Relaxed surfaces of Sc6O5 (C2/m)

Miller indices refer to the conventional cell with roughly a = 5.5 Å, b = 9.5 Å, c = 5.5 Å, beta = 109.7°. A slab's termination, or an adsorbate's site, needn't be the most stable one. Unless it was free, the lattice is the bulk crystal's, which may come from another functional.

A (131) slab (25 O and 30 Sc atoms), relaxed in r2SCAN:
55
Lattice="7.0427 0 0 2.8148 8.4727 0 0 0 23.8665" pbc="T T F"
O 0.024 0.016 7.389
O 2.779 1.428 7.376
O 5.659 2.819 7.387
O 1.406 4.22 7.449
O 7.046 7.053 7.381
Sc 4.934 0.703 7.535
Sc 3.531 3.462 7.548
Sc 6.372 4.935 7.528
Sc 4.969 7.817 7.538
Sc 7.714 2.102 7.578
Sc 9.112 6.404 7.552
Sc 2.813 1.417 9.668
O 0.707 2.122 9.716
Sc 5.61 2.843 9.665
O 3.491 3.545 9.741
Sc 8.451 4.25 9.662
O 6.351 4.935 9.727
Sc 4.242 5.645 9.706
O 2.123 6.337 9.748
Sc 7.04 7.054 9.658
O 4.921 7.77 9.724
Sc 2.838 8.45 9.666
O 0 0 11.933
O 2.797 1.409 11.934
Sc 0.691 2.068 11.923
O 5.639 2.812 11.932
Sc 3.545 3.516 11.932
Sc 6.313 4.957 11.935
O 4.218 5.66 11.934
Sc 9.167 6.405 11.944
O 7.06 7.064 11.933
Sc 4.951 7.766 11.88
Sc 4.906 0.706 11.986
O 4.937 0.702 14.143
O 7.734 2.136 14.118
O 3.506 3.537 14.139
O 6.367 4.928 14.126
Sc 7.02 0.023 14.2
Sc 2.817 1.419 14.209
Sc 5.615 2.828 14.161
Sc 1.407 4.223 14.205
Sc 4.247 5.629 14.202
O 9.151 6.351 14.151
Sc 7.044 7.056 14.198
Sc 4.888 0.656 16.329
Sc 0.745 2.068 16.314
Sc 3.486 3.538 16.338
Sc 6.326 5.011 16.319
Sc 2.143 6.37 16.288
Sc 4.924 7.769 16.332
O 8.452 4.253 16.417
O 2.811 1.42 16.486
O 4.198 5.653 16.479
O 7.078 7.045 16.491
O 9.834 8.457 16.478

A (10-1) slab (25 O and 30 Sc atoms), relaxed in r2SCAN:
55
Lattice="6.302 0 0 0 9.451 0 0 0 23.892" pbc="T T F"
O 1.558 1.559 7.398
O 4.744 1.556 7.393
O 1.579 4.726 7.44
O 1.558 7.892 7.398
O 4.744 7.895 7.393
Sc 3.167 0 7.496
Sc 0.02 3.125 7.524
Sc 3.127 3.1 7.549
Sc 0.02 6.326 7.524
Sc 3.127 6.351 7.549
Sc 6.292 0 7.588
O 0.007 0 9.713
Sc 1.576 1.619 9.681
Sc 4.718 1.602 9.679
O 6.293 3.149 9.727
O 3.153 3.177 9.749
Sc 1.574 4.726 9.651
Sc 4.728 4.726 9.715
O 3.153 6.274 9.749
O 6.293 6.302 9.727
Sc 1.576 7.832 9.681
Sc 4.718 7.849 9.679
Sc 6.296 0 11.871
O 1.57 1.547 11.946
O 4.721 1.564 11.946
Sc 3.152 3.119 11.947
Sc 6.29 3.119 11.945
O 4.721 4.726 11.946
Sc 3.152 6.332 11.947
Sc 6.29 6.332 11.945
O 1.57 7.904 11.946
O 4.721 7.887 11.946
Sc 3.146 0 12.021
O 6.289 3.177 14.143
O 6.289 6.274 14.143
O 3.134 0 14.179
Sc 1.564 1.619 14.211
Sc 4.724 1.602 14.213
O 3.149 3.149 14.165
Sc 1.566 4.726 14.241
Sc 4.714 4.726 14.177
O 3.149 6.302 14.165
Sc 1.564 7.832 14.211
Sc 4.724 7.849 14.213
Sc 3.15 0 16.304
Sc 0.013 3.1 16.343
Sc 0.013 6.351 16.343
Sc 6.275 0 16.396
Sc 3.12 3.125 16.368
Sc 3.12 6.326 16.368
O 1.582 1.559 16.494
O 4.698 1.556 16.499
O 1.561 4.726 16.452
O 1.582 7.892 16.494
O 4.698 7.895 16.499

A (021) slab (15 O and 18 Sc atoms), relaxed in r2SCAN:
33
Lattice="5.4704 0 0 0.9074 6.984 0 0 0 24.736" pbc="T T F"
Sc 2.56 2.391 7.505
O 1.643 0.524 7.833
Sc 1.84 5.521 8.054
O 0.921 3.451 8.352
Sc 5.374 1.45 8.53
O 5.541 6.343 8.932
Sc 4.589 4.34 9.076
O 3.594 2.385 9.468
Sc 2.818 0.325 9.694
O 2.726 5.331 9.997
Sc 1.832 3.335 10.341
Sc 0.902 6.261 10.971
O 5.442 4.257 11.174
Sc 4.527 2.245 11.502
O 3.636 0.239 11.774
Sc 3.623 5.236 12.024
O 2.735 3.197 12.368
Sc 1.847 1.159 12.712
O 1.834 6.156 12.962
Sc 0.943 4.15 13.234
O 5.499 2.138 13.562
Sc 4.569 0.133 13.765
Sc 3.638 3.059 14.395
O 2.745 1.064 14.739
Sc 2.652 6.07 15.042
O 1.877 4.01 15.268
Sc 0.881 2.055 15.66
O 5.4 0.051 15.804
Sc 5.566 4.944 16.206
O 4.55 2.944 16.384
Sc 3.63 0.874 16.682
O 3.827 5.871 16.903
Sc 2.91 4.004 17.231
